Relaxed surfaces of WSeS (P-3m1)

Miller indices refer to the conventional cell with roughly a = 3.2 Å, c = 13.5 Å. A slab's termination, or an adsorbate's site, needn't be the most stable one. Unless it was free, the lattice is the bulk crystal's, which may come from another functional.

A (0001) slab (2 S, 2 Se and 2 W atoms), relaxed in r2SCAN+D4:
6
Lattice="3.2358 0 0 -1.6179 2.8023 0 0 0 24.3266" pbc="T T F"
Se 0 1.868 7.37
W 1.618 0.934 9.067
S 0 1.868 10.595
S 1.618 0.934 13.732
W 0 1.868 15.259
Se 1.618 0.934 16.957

A (0001) slab (2 S, 2 Se and 2 W atoms), relaxed in r2SCAN+D4:
6
Lattice="3.2358 0 0 -1.6179 2.8023 0 0 0 24.5002" pbc="T T F"
S 1.618 0.934 7.37
W 0 1.868 8.897
Se 1.618 0.934 10.595
Se 0 1.868 13.906
W 1.618 0.934 15.603
S 0 1.868 17.13
